Relaxed point defects in ZnN6 (P21/c)

Each is one defect in a periodic cell, named by the atoms that it adds and removes. Nearby atoms may have rearranged, and its site needn't be the most stable one. Unless it was free, the lattice is the bulk crystal's, which may come from another functional.

S in place of one N atom (N95SZn16, charge -1), loosely relaxed in HSE06:
112
Lattice="-6.1083 0 6.7497 -7.6254 0 -6.8129 0 -16.0526 0" pbc="T T T"
Zn -7.712 -14.631 -6.213
N -7.264 -3.707 -5.757
N -7.561 -0.552 -5.65
N -7.203 -4.702 -5.204
N -8.808 -8.679 -4.859
N -5.959 -12.898 -4.831
N -5.629 -8.871 -4.631
N -7.168 -5.752 -4.607
N -7.105 -0.981 -4.622
N -9.283 -11.829 -4.454
Zn -5.444 -6.836 -4.521
Zn -8.959 -6.608 -4.411
N -5.9 -12.072 -4.055
N -10.101 -1.491 -3.624
N -6.68 -1.386 -3.646
N -4.395 -14.677 -3.186
N -7.878 -14.413 -3.14
Zn -9.243 -9.187 -2.821
N -5.17 -3.969 -2.816
N -8.551 -4.026 -2.672
Zn -5.71 -9.297 -2.648
N -5.356 -7.334 -2.502
N -10.836 -10.377 -2.363
S -9.911 -7.062 -2.432
N -10.862 -14.93 -2.258
N -3.971 -15.095 -2.213
N -7.442 -14.887 -2.2
N -4.024 -10.276 -2.216
N -7.502 -10.058 -2.238
N -8.505 -3.151 -1.953
N -5.121 -3.134 -2.049
N -10.697 -11.368 -1.686
N -11.961 -3.347 -1.747
N -3.955 -11.325 -1.617
N -7.42 -11.057 -1.553
N -4.989 -6.685 -1.558
N -10.427 -15.437 -1.256
N -1.589 -2.193 -1.251
N -3.518 -15.54 -1.191
N -6.973 -15.39 -1.211
N -11.909 -2.272 -1.188
N -8.473 -2.207 -1.183
N -5.079 -2.228 -1.239
N -3.853 -12.314 -1.062
N -1.715 -6.837 -1.142
N -10.539 -12.298 -1.048
N -7.302 -11.989 -0.91
N -12.356 -7.266 -0.88
Zn -10.203 -1.36 -0.776
Zn -6.761 -1.322 -0.768
N -7.63 -7.168 -0.718
N -4.659 -6.061 -0.662
Zn -3.347 -1.518 -0.569
N -1.276 -6.291 -0.243
N -11.795 -6.82 0.016
N -7.629 -6.303 -0.029
N -2.301 -9.653 0.135
N -5.629 -9.223 0.249
N -12.516 -10.095 0.279
N -9.159 -9.688 0.379
Zn -10.399 -14.669 0.62
Zn -3.527 -14.676 0.626
Zn -6.962 -14.686 0.686
N -3.171 -3.549 0.672
N -9.872 -3.956 0.773
N -1.754 -9.173 1.022
N -12.113 -13.791 1.095
N -8.681 -13.816 1.111
N -5.242 -13.8 1.098
N -1.814 -13.808 1.099
N -10.218 -0.602 1.097
N -6.735 -0.609 1.13
N -12.142 -9.5 1.178
N -3.344 -0.575 1.216
N -8.718 -9.2 1.31
N -5.174 -8.913 1.25
N -3.116 -4.536 1.25
N -6.231 -3.92 1.296
N -9.784 -4.903 1.398
N -5.195 -12.75 1.704
N -1.747 -12.782 1.749
N -3.049 -5.568 1.843
N -8.64 -12.868 1.869
N -6.198 -4.889 1.891
N -9.731 -5.919 2.057
N -9.739 -1.105 2.083
N -6.268 -1.086 2.134
N -2.897 -1.04 2.232
N -5.134 -11.767 2.271
N -8.24 -8.693 2.295
N -4.679 -8.595 2.299
N -6.183 -5.935 2.514
N -8.582 -11.987 2.583
Zn -8.014 -6.709 2.75
N -9.293 -1.579 3.017
Zn -4.299 -6.685 3.12
N -5.834 -1.534 3.087
N -7.073 -14.609 3.54
N -3.643 -14.441 3.609
Zn -4.938 -9.486 4.083
Zn -8.381 -9.371 4.235
N -7.908 -4.121 4.176
N -6.624 -15.03 4.499
N -6.671 -10.374 4.492
N -4.405 -4.354 4.544
N -8.283 -7.386 4.642
N -7.783 -3.193 4.82
N -5.26 -7.66 4.942
N -6.6 -11.418 5.097
N -6.143 -15.467 5.512
N -6.505 -12.401 5.661
Zn -5.995 -1.387 6.071

Bi in place of one Zn atom (BiN96Zn15, charge +1), loosely relaxed in r2SCAN+rVV10:
112
Lattice="-6.1083 0 6.7497 -7.6254 0 -6.8129 0 -16.0526 0" pbc="T T T"
Bi -7.933 -14.572 -5.998
N -7.322 -3.852 -5.959
N -7.278 -0.75 -5.701
N -7.233 -4.771 -5.277
N -5.792 -12.716 -4.957
N -6.9 -1.244 -4.652
N -9.081 -8.593 -4.61
N -5.65 -8.589 -4.574
N -7.165 -5.752 -4.559
N -5.803 -11.794 -4.279
N -9.205 -11.634 -4.123
Zn -8.884 -6.636 -4.096
Zn -5.442 -6.626 -4.104
N -6.54 -1.715 -3.672
N -9.988 -1.558 -3.706
N -7.958 -14.711 -3.362
N -4.469 -14.517 -3.154
Zn -9.109 -9.391 -2.748
Zn -5.667 -9.302 -2.668
N -7.5 -15.1 -2.371
N -8.647 -4.26 -2.449
N -5.113 -4.175 -2.413
N -10.931 -15.107 -2.289
N -3.957 -10.209 -2.264
N -4.027 -14.924 -2.177
N -10.828 -10.223 -2.218
N -7.369 -10.192 -2.216
N -8.921 -7.427 -2.232
N -5.481 -7.348 -2.212
N -11.906 -3.303 -1.971
N -8.523 -3.298 -1.843
N -5.013 -3.216 -1.799
N -10.737 -11.316 -1.69
N -7.301 -11.295 -1.702
N -3.955 -11.254 -1.632
N -10.41 -15.524 -1.279
N -7.042 -15.497 -1.34
N -11.812 -2.311 -1.261
N -10.615 -12.345 -1.196
N -7.22 -12.333 -1.218
N -8.47 -6.985 -1.197
N -11.901 -6.912 -1.229
N -5.011 -6.899 -1.189
N -1.566 -6.906 -1.211
N -8.429 -2.259 -1.205
N -1.585 -2.253 -1.197
N -4.955 -2.176 -1.152
N -3.549 -15.355 -1.146
N -3.937 -12.235 -1.04
Zn -10.146 -1.437 -0.693
Zn -6.722 -1.439 -0.71
Zn -3.24 -1.286 -0.739
N -11.473 -6.426 -0.279
N -1.169 -6.411 -0.252
N -8.046 -6.559 -0.216
N -4.574 -6.465 -0.219
N -12.633 -9.592 0.224
N -2.319 -9.572 0.234
N -9.179 -9.759 0.287
N -5.728 -9.637 0.257
Zn -10.298 -14.673 0.527
Zn -7.028 -14.677 0.529
Zn -3.724 -14.634 0.741
N -6.55 -3.866 0.857
N -9.941 -3.757 0.99
N -3.135 -3.801 0.959
N -8.668 -13.766 1.053
N -5.419 -13.784 1.149
N -11.922 -13.707 1.072
N -10.128 -0.561 1.122
N -6.701 -0.56 1.078
N -2.943 -0.426 1.107
N -2.344 -13.324 1.239
N -8.753 -9.243 1.222
N -5.334 -9.157 1.225
N -12.209 -9.093 1.171
N -1.902 -9.085 1.19
N -6.466 -4.806 1.509
N -3.042 -4.765 1.573
N -9.87 -4.742 1.575
N -8.591 -12.832 1.834
N -5.299 -12.804 1.862
N -2.01 -12.451 2
N -6.239 -1.051 2.089
N -2.659 -1.006 2.144
N -8.293 -8.711 2.212
N -4.913 -8.661 2.25
N -9.821 -5.787 2.199
N -6.405 -5.808 2.2
N -2.973 -5.794 2.224
N -9.665 -0.988 2.159
N -5.127 -11.898 2.541
N -8.496 -11.964 2.575
Zn -8.119 -6.733 2.596
Zn -4.686 -6.683 2.675
N -5.805 -1.522 3.043
N -9.235 -1.394 3.143
N -7.187 -14.679 3.567
N -3.802 -14.711 3.567
Zn -8.314 -9.373 4.134
Zn -4.925 -9.374 4.14
N -7.956 -4.164 4.179
N -4.421 -4.219 4.171
N -6.692 -15.125 4.496
N -8.096 -7.419 4.523
N -6.619 -10.337 4.594
N -4.736 -7.407 4.577
N -7.815 -3.247 4.847
N -6.548 -11.363 5.225
N -6.156 -15.597 5.487
N -6.457 -12.346 5.821
Zn -5.928 -1.559 6.001

Bi in place of one Zn atom (BiN96Zn15, charge -1), loosely relaxed in r2SCAN+rVV10:
112
Lattice="-6.1083 0 6.7497 -7.6254 0 -6.8129 0 -16.0526 0" pbc="T T T"
Bi -7.252 -14.335 -6.193
N -6.99 -12 -5.769
N -7.316 -3.833 -5.785
N -7.379 -0.739 -5.623
N -7.22 -4.765 -5.127
N -6.223 -11.707 -4.918
N -9 -8.605 -4.61
N -5.635 -8.448 -4.626
N -6.971 -1.194 -4.589
N -7.137 -5.771 -4.439
N -5.457 -11.401 -4.086
N -9.361 -11.597 -3.941
Zn -8.844 -6.672 -3.95
Zn -5.4 -6.551 -3.881
N -10.02 -1.641 -3.794
N -6.589 -1.611 -3.579
N -7.549 -14.365 -3.502
N -4.431 -14.498 -3.174
Zn -9.123 -9.662 -2.897
Zn -5.616 -9.555 -2.921
N -7.278 -14.874 -2.501
N -10.718 -15.116 -2.359
N -8.679 -4.432 -2.253
N -5.066 -4.316 -2.286
N -3.979 -14.914 -2.203
N -8.942 -7.578 -2.175
N -7.357 -10.196 -2.125
N -5.469 -7.515 -2.147
N -10.843 -10.189 -1.99
N -3.912 -10.126 -2.045
N -11.922 -3.271 -2.028
N -8.555 -3.397 -1.771
N -4.982 -3.297 -1.763
N -6.996 -15.394 -1.452
N -10.798 -11.3 -1.492
N -7.295 -11.265 -1.54
N -3.941 -11.227 -1.52
N -10.216 -15.539 -1.342
N -11.822 -6.669 -1.276
N -3.498 -15.355 -1.178
N -1.455 -6.825 -1.212
N -11.829 -2.359 -1.221
N -8.45 -2.304 -1.249
N -4.944 -2.22 -1.197
N -1.546 -2.245 -1.191
N -8.482 -7.215 -1.12
N -4.962 -7.166 -1.108
Zn -6.727 -1.334 -1.09
N -10.702 -12.342 -1.02
N -7.225 -12.257 -0.968
N -3.984 -12.254 -1.016
Zn -3.234 -1.27 -0.824
Zn -10.146 -1.419 -0.746
N -11.399 -6.107 -0.366
N -1.077 -6.279 -0.273
N -8.044 -6.881 -0.107
N -4.479 -6.843 -0.113
N -12.75 -8.998 0.064
N -2.252 -9.47 0.191
Zn -7.109 -14.748 0.513
N -9.222 -9.942 0.481
N -5.786 -9.785 0.502
Zn -10.647 -14.691 0.561
N -6.526 -4.099 0.626
Zn -3.534 -14.602 0.732
N -3.102 -3.946 0.849
N -6.794 -0.681 0.851
N -8.831 -13.927 1.044
N -5.399 -13.942 1.094
N -12.249 -8.734 1.067
N -9.811 -3.796 1.077
N -10.207 -0.666 1.1
N -3.131 -0.523 1.072
N -2.357 -13.126 1.204
N -1.825 -9.035 1.165
N -8.791 -9.376 1.382
N -5.338 -9.276 1.428
N -6.436 -4.968 1.369
N -2.989 -4.867 1.523
N -9.784 -4.785 1.655
N -8.695 -13.015 1.849
N -5.319 -12.941 1.789
N -6.302 -1.201 1.831
N -2.101 -12.355 2.063
N -9.721 -1.056 2.133
N -2.756 -1.093 2.074
N -6.364 -5.896 2.159
N -2.905 -5.855 2.235
N -8.331 -8.79 2.342
N -9.774 -5.841 2.267
N -5.162 -12.015 2.446
N -4.855 -8.74 2.408
N -8.562 -12.172 2.615
Zn -8.067 -6.82 2.567
Zn -4.633 -6.752 2.61
N -5.844 -1.7 2.761
N -9.272 -1.406 3.136
N -7.158 -14.967 3.466
N -3.577 -14.679 3.504
N -4.421 -4.122 4.027
N -7.859 -4.107 4.109
Zn -8.263 -9.378 4.309
N -6.556 -15.332 4.376
Zn -4.91 -9.264 4.424
N -7.96 -7.4 4.547
N -6.571 -10.365 4.629
N -4.654 -7.26 4.583
N -7.747 -3.21 4.814
N -6.473 -11.537 4.93
N -6.349 -12.652 5.173
N -5.904 -15.684 5.335
Zn -5.913 -1.496 6.103

Bi in place of one Zn atom (BiN96Zn15, charge -2, atomic moments summing to 0.7 μB), loosely relaxed in r2SCAN+rVV10:
112
Lattice="-6.1083 0 6.7497 -7.6254 0 -6.8129 0 -16.0526 0" pbc="T T T"
N -7.273 -3.833 -5.842
N -7.655 -0.84 -5.52
N -7.192 -4.738 -5.144
N -5.525 -12.365 -4.784
N -9.14 -11.607 -4.755
N -5.638 -8.539 -4.577
N -8.996 -8.327 -4.57
N -7.221 -1.271 -4.504
N -7.148 -5.719 -4.421
N -5.64 -11.548 -3.957
N -8.53 -11.129 -3.87
Zn -5.446 -6.605 -3.89
Zn -8.906 -6.417 -3.821
N -10.247 -1.761 -3.693
N -6.795 -1.675 -3.492
N -4.459 -14.677 -3.322
N -8.184 -14.019 -3.164
Zn -5.474 -9.668 -2.905
Zn -8.869 -9.423 -2.812
N -7.661 -14.661 -2.36
N -4.205 -15.212 -2.335
N -10.986 -15.066 -2.257
N -5.329 -4.544 -2.336
N -10.655 -10.134 -2.154
N -5.245 -7.578 -2.169
N -8.803 -4.403 -2.227
N -3.754 -10.285 -2.115
N -8.905 -7.442 -2.108
N -10.561 -11.289 -1.76
N -7.156 -9.93 -1.832
N -5.238 -3.515 -1.829
N -3.717 -11.438 -1.704
N -8.725 -3.363 -1.741
N -7.108 -15.325 -1.499
N -10.404 -12.364 -1.396
Zn -6.857 -1.266 -1.361
N -3.968 -15.74 -1.277
N -3.706 -12.52 -1.328
N -7.148 -11.048 -1.342
N -5.182 -2.438 -1.279
N -10.509 -15.459 -1.21
N -11.854 -6.76 -1.207
N -1.481 -6.71 -1.231
N -12.024 -2.257 -1.209
N -8.636 -2.275 -1.215
N -1.718 -2.331 -1.188
N -4.864 -7.141 -1.113
N -8.432 -7.105 -1.049
N -7.105 -12.085 -0.849
Zn -3.499 -1.562 -0.738
Zn -10.322 -1.35 -0.736
N -11.44 -6.247 -0.264
N -1.092 -6.149 -0.305
N -4.491 -6.738 -0.097
N -7.982 -6.798 -0.034
N -12.653 -9.388 0.165
N -2.201 -9.113 0.179
Zn -6.854 -14.757 0.425
Zn -3.418 -14.893 0.534
N -9.27 -9.903 0.532
N -5.407 -9.878 0.458
Zn -10.392 -14.604 0.636
Bi -0.912 -14.239 0.687
N -6.67 -4.078 0.658
N -3.261 -3.96 0.719
N -6.759 -0.698 0.708
N -8.552 -13.917 1.007
N -5.152 -13.95 0.977
N -10.007 -3.809 1.011
N -11.621 -13.183 1.11
N -12.208 -8.963 1.139
N -3.564 -0.893 1.137
N -10.337 -0.567 1.125
N -2.086 -12.128 1.158
N -1.792 -8.718 1.182
N -8.805 -9.331 1.415
N -5.082 -9.276 1.377
N -6.507 -4.924 1.414
N -3.102 -4.783 1.501
N -9.906 -4.784 1.607
N -5.075 -12.988 1.724
N -6.433 -1.267 1.725
N -8.446 -12.989 1.791
N -3.079 -1.353 2.139
N -9.858 -1.079 2.116
N -9.834 -5.828 2.232
N -6.393 -5.839 2.216
N -2.984 -5.681 2.316
N -4.948 -12.095 2.432
N -8.314 -8.742 2.355
N -4.718 -8.661 2.36
N -8.337 -12.12 2.533
Zn -8.118 -6.763 2.587
Zn -4.671 -6.691 2.66
N -6.131 -1.805 2.699
N -9.418 -1.572 3.056
N -7.136 -14.976 3.369
N -3.799 -14.711 3.557
N -7.977 -4.148 4.053
N -4.604 -4.176 4.234
Zn -4.759 -9.296 4.301
N -6.738 -15.353 4.383
Zn -8.19 -9.31 4.367
N -6.468 -10.251 4.519
N -8.004 -7.311 4.554
N -4.673 -7.3 4.618
N -6.352 -11.429 4.84
N -7.883 -3.274 4.788
N -4.485 -3.25 4.901
N -6.196 -12.536 5.105
N -6.315 -15.683 5.469
Zn -6.134 -1.47 6.165

Bi in place of one Zn atom (BiN96Zn15, atomic moments summing to 0.7 μB), loosely relaxed in r2SCAN+rVV10:
112
Lattice="-6.1083 0 6.7497 -7.6254 0 -6.8129 0 -16.0526 0" pbc="T T T"
Bi -7.966 -14.428 -6.192
N -7.328 -3.808 -5.853
N -7.054 -0.601 -5.769
N -7.256 -4.759 -5.216
N -5.711 -12.788 -4.739
N -6.791 -1.088 -4.694
N -9.108 -8.625 -4.635
N -5.698 -8.587 -4.618
N -7.192 -5.775 -4.544
N -5.852 -11.78 -4.191
Zn -8.892 -6.678 -4.078
Zn -5.452 -6.628 -4.131
N -9.201 -11.615 -3.894
N -6.531 -1.542 -3.665
N -9.986 -1.709 -3.631
N -7.998 -14.563 -3.38
N -4.202 -14.499 -3.013
Zn -9.16 -9.517 -2.815
Zn -5.702 -9.336 -2.745
N -5.087 -4.164 -2.456
N -7.504 -14.968 -2.419
N -8.615 -4.327 -2.352
N -10.842 -15.084 -2.264
N -3.995 -10.184 -2.269
N -5.49 -7.366 -2.251
N -8.976 -7.5 -2.24
N -10.909 -10.201 -2.143
N -7.392 -10.133 -2.142
N -3.807 -14.92 -2.021
N -11.911 -3.31 -1.956
N -8.484 -3.331 -1.8
N -4.978 -3.197 -1.849
N -10.892 -11.282 -1.581
N -7.305 -11.237 -1.634
N -4 -11.227 -1.63
N -7 -15.399 -1.412
N -11.807 -2.317 -1.254
N -10.387 -15.521 -1.233
N -8.504 -7.088 -1.205
N -11.944 -6.881 -1.211
N -5.02 -6.931 -1.223
N -1.586 -6.858 -1.235
N -8.388 -2.268 -1.208
N -4.917 -2.158 -1.208
N -7.218 -12.271 -1.147
N -1.533 -2.232 -1.105
N -3.374 -15.368 -0.975
N -10.852 -12.298 -1.048
N -4.002 -12.2 -1.029
Zn -6.682 -1.315 -0.939
Zn -10.121 -1.452 -0.7
Zn -3.225 -1.313 -0.633
N -11.507 -6.397 -0.264
N -1.185 -6.371 -0.274
N -8.06 -6.693 -0.219
N -4.581 -6.522 -0.242
N -12.737 -9.568 0.196
N -2.37 -9.53 0.185
N -9.243 -9.807 0.321
N -5.752 -9.643 0.3
Zn -6.947 -14.656 0.478
Zn -10.297 -14.719 0.624
N -6.521 -3.934 0.736
N -3.141 -3.872 0.912
N -9.941 -3.776 0.943
N -6.64 -0.577 0.943
Zn -3.558 -14.696 0.988
N -8.617 -13.768 0.985
N -12.284 -9.084 1.136
N -10.007 -0.616 1.122
N -5.325 -13.812 1.161
N -8.812 -9.253 1.23
N -1.94 -9.082 1.154
N -2.388 -13.063 1.25
N -5.35 -9.155 1.259
N -3.221 -0.619 1.27
N -11.806 -13.854 1.437
N -6.456 -4.841 1.434
N -9.877 -4.755 1.539
N -3.049 -4.819 1.553
N -8.556 -12.852 1.788
N -5.258 -12.805 1.842
N -6.213 -1.104 1.949
N -2.022 -12.328 2.125
N -8.351 -8.684 2.198
N -9.831 -5.794 2.175
N -6.409 -5.811 2.175
N -2.98 -5.833 2.228
N -9.554 -1.052 2.158
N -4.918 -8.649 2.274
N -2.783 -1.176 2.255
N -8.484 -11.994 2.544
N -5.115 -11.873 2.496
Zn -8.117 -6.719 2.55
Zn -4.708 -6.676 2.694
N -5.81 -1.603 2.905
N -9.129 -1.459 3.146
N -7.157 -14.822 3.383
N -3.656 -14.668 3.569
Zn -8.391 -9.317 4.12
Zn -4.983 -9.347 4.18
N -4.431 -4.231 4.191
N -7.886 -4.127 4.244
N -6.638 -15.204 4.332
N -6.698 -10.277 4.511
N -8.121 -7.364 4.499
N -4.788 -7.374 4.599
N -7.752 -3.216 4.925
N -6.754 -11.403 4.959
N -6.076 -15.58 5.343
N -6.827 -12.479 5.358
Zn -5.883 -1.442 6.02

Bi in place of one Zn atom (BiN96Zn15, charge -3), loosely relaxed in r2SCAN+rVV10:
112
Lattice="-6.1083 0 6.7497 -7.6254 0 -6.8129 0 -16.0526 0" pbc="T T T"
N -7.39 -3.647 -5.459
N -7.442 -0.478 -5.481
N -8.763 -11.553 -4.98
N -7.307 -4.697 -5
N -5.807 -8.791 -4.775
N -8.988 -8.559 -4.699
Zn -5.461 -6.809 -4.59
N -5.739 -12.682 -4.538
N -7.218 -5.805 -4.506
N -7.065 -0.873 -4.428
Zn -8.875 -6.685 -3.866
N -5.707 -11.755 -3.843
N -10.136 -2.152 -3.651
Zn -8.876 -10.172 -3.542
N -6.676 -1.23 -3.387
N -4.396 -14.654 -3.033
Zn -5.642 -9.442 -2.882
N -8.042 -13.79 -2.784
N -10.64 -10.548 -2.657
N -5.393 -7.419 -2.567
N -5.142 -3.994 -2.509
N -10.673 -15.4 -2.237
N -7.406 -10.165 -2.249
N -3.949 -10.112 -2.151
N -8.541 -4.33 -2.189
N -8.97 -7.404 -2.07
N -3.95 -15.045 -2.037
N -7.559 -14.482 -2.003
N -5.043 -3.084 -1.815
N -10.586 -11.312 -1.72
N -3.859 -11.233 -1.67
N -8.499 -3.303 -1.677
N -4.944 -6.9 -1.571
N -12.051 -3.326 -1.623
N -7.29 -11.029 -1.396
N -1.505 -6.683 -1.313
N -7.045 -15.187 -1.159
N -3.755 -12.277 -1.211
Zn -6.769 -1.109 -1.217
Bi -12.761 -13.616 -1.092
N -8.491 -6.994 -1.057
N -8.468 -2.213 -1.136
N -5.011 -2.103 -1.09
N -10.573 -15.61 -0.983
N -3.481 -15.386 -0.986
N -11.891 -6.994 -1.044
N -11.968 -2.273 -1.012
N -10.599 -12.044 -0.826
N -1.66 -2.193 -0.811
N -7.146 -11.806 -0.566
N -4.52 -6.417 -0.613
Zn -10.182 -1.432 -0.496
N -1.096 -6.182 -0.359
Zn -3.362 -1.19 -0.415
N -2.39 -9.024 0.037
N -11.448 -6.597 -0.039
N -8.041 -6.636 -0.047
N -12.642 -10.011 0.084
N -5.951 -9.019 0.098
N -9.337 -9.615 0.251
N -6.432 -4.11 0.642
Zn -10.489 -14.79 0.877
Zn -6.996 -14.803 0.86
N -3.241 -4.021 0.934
N -10.005 -3.739 0.923
N -6.693 -0.732 0.936
N -8.723 -13.842 1.036
N -12.283 -9.413 0.998
N -1.881 -8.783 1.036
N -5.373 -8.823 1.071
N -8.95 -9.128 1.218
N -5.279 -13.862 1.326
N -2.121 -13.633 1.367
N -5.107 -12.67 1.369
N -4.875 -11.54 1.418
N -6.341 -4.949 1.416
N -10.23 -0.685 1.395
N -11.955 -13.642 1.506
N -9.908 -4.701 1.547
N -1.666 -12.589 1.646
N -3.107 -4.929 1.621
N -3.316 -0.613 1.552
N -8.701 -12.83 1.722
N -6.297 -1.358 1.891
Zn -3.581 -14.757 2.12
N -4.769 -8.664 2.117
N -8.551 -8.612 2.239
N -6.315 -5.857 2.237
N -9.848 -5.714 2.21
N -8.669 -11.869 2.345
N -2.99 -5.907 2.344
N -2.901 -1.397 2.392
N -9.716 -1.14 2.39
Zn -8.118 -6.685 2.451
N -5.921 -1.955 2.805
Zn -4.689 -6.801 2.912
N -7.451 -15.174 3.232
Zn -4.934 -10.349 3.321
N -9.227 -1.585 3.331
N -3.779 -14.468 4.073
N -6.889 -15.495 4.189
N -5.681 -12.161 4.232
N -6.716 -10.252 4.24
Zn -8.317 -9.221 4.239
N -8.055 -7.218 4.449
N -7.911 -4.008 4.423
N -4.496 -4.309 4.602
N -6.732 -11.456 4.661
N -4.716 -7.423 4.761
N -6.285 -15.709 5.208
N -7.831 -3.136 5.162
Zn -6.017 -1.32 6.32

Bi in place of one Zn atom (BiN96Zn15, charge +1), relaxed in HSE06:
112
Lattice="-6.1083 0 6.7497 -7.6254 0 -6.8129 0 -16.0526 0" pbc="T T T"
Bi -7.946 -14.624 -5.985
N -7.319 -3.864 -5.955
N -7.262 -0.758 -5.699
N -7.239 -4.778 -5.283
N -5.826 -12.73 -4.971
N -6.893 -1.258 -4.659
N -9.069 -8.605 -4.618
N -5.632 -8.607 -4.58
N -7.179 -5.753 -4.569
N -5.814 -11.809 -4.311
N -9.211 -11.624 -4.111
Zn -8.894 -6.641 -4.101
Zn -5.462 -6.637 -4.11
N -6.539 -1.731 -3.69
N -10.005 -1.546 -3.733
N -7.944 -14.713 -3.34
N -4.465 -14.529 -3.156
Zn -9.08 -9.4 -2.745
Zn -5.646 -9.318 -2.671
N -7.491 -15.094 -2.355
N -8.645 -4.261 -2.445
N -5.11 -4.167 -2.396
N -10.913 -15.086 -2.274
N -3.937 -10.236 -2.268
N -4.027 -14.931 -2.186
N -10.81 -10.229 -2.191
N -7.345 -10.214 -2.207
N -8.919 -7.422 -2.234
N -5.486 -7.36 -2.214
N -11.922 -3.321 -1.988
N -8.529 -3.302 -1.85
N -5.019 -3.214 -1.788
N -10.737 -11.312 -1.655
N -7.291 -11.308 -1.69
N -3.938 -11.276 -1.642
N -10.399 -15.517 -1.273
N -7.037 -15.489 -1.33
N -11.832 -2.333 -1.285
N -3.548 -15.362 -1.164
N -10.638 -12.33 -1.158
N -7.228 -12.337 -1.209
N -8.476 -6.968 -1.21
N -11.909 -6.887 -1.246
N -5.023 -6.9 -1.201
N -1.578 -6.887 -1.224
N -8.444 -2.267 -1.217
N -1.588 -2.257 -1.196
N -3.931 -12.253 -1.064
N -4.968 -2.181 -1.145
Zn -6.74 -1.455 -0.697
Zn -10.17 -1.446 -0.703
Zn -3.25 -1.29 -0.724
N -11.489 -6.396 -0.308
N -1.187 -6.383 -0.281
N -8.059 -6.535 -0.241
N -4.593 -6.462 -0.241
N -12.606 -9.612 0.237
N -2.296 -9.582 0.241
N -9.153 -9.759 0.306
N -5.698 -9.666 0.276
Zn -10.328 -14.676 0.536
Zn -7.023 -14.659 0.541
Zn -3.706 -14.589 0.706
N -6.555 -3.858 0.867
N -9.956 -3.765 0.989
N -3.135 -3.798 0.962
N -8.68 -13.769 1.061
N -11.974 -13.726 1.074
N -10.138 -0.58 1.119
N -6.707 -0.561 1.086
N -2.918 -0.396 1.103
N -5.411 -13.764 1.165
N -2.338 -13.271 1.221
N -8.731 -9.236 1.227
N -5.314 -9.177 1.23
N -12.189 -9.116 1.176
N -1.884 -9.099 1.189
N -6.478 -4.793 1.511
N -3.049 -4.759 1.566
N -9.888 -4.742 1.569
N -8.598 -12.845 1.843
N -5.294 -12.792 1.879
N -2.013 -12.418 1.997
N -9.674 -1.013 2.144
N -6.243 -1.045 2.091
N -2.66 -0.986 2.132
N -8.271 -8.696 2.204
N -4.9 -8.665 2.241
N -9.842 -5.78 2.191
N -6.42 -5.788 2.199
N -2.984 -5.782 2.211
N -8.495 -11.986 2.579
N -5.127 -11.896 2.556
Zn -8.132 -6.711 2.606
Zn -4.702 -6.678 2.659
N -5.809 -1.508 3.036
N -9.248 -1.422 3.118
N -3.771 -14.685 3.588
N -7.154 -14.647 3.597
Zn -8.3 -9.389 4.121
Zn -4.902 -9.37 4.147
N -7.962 -4.151 4.185
N -4.429 -4.233 4.165
N -6.675 -15.098 4.522
N -8.107 -7.414 4.525
N -6.599 -10.346 4.615
N -4.735 -7.394 4.57
N -7.821 -3.242 4.847
N -6.533 -11.371 5.239
N -6.153 -15.58 5.508
N -6.446 -12.347 5.827
Zn -5.934 -1.548 6.007
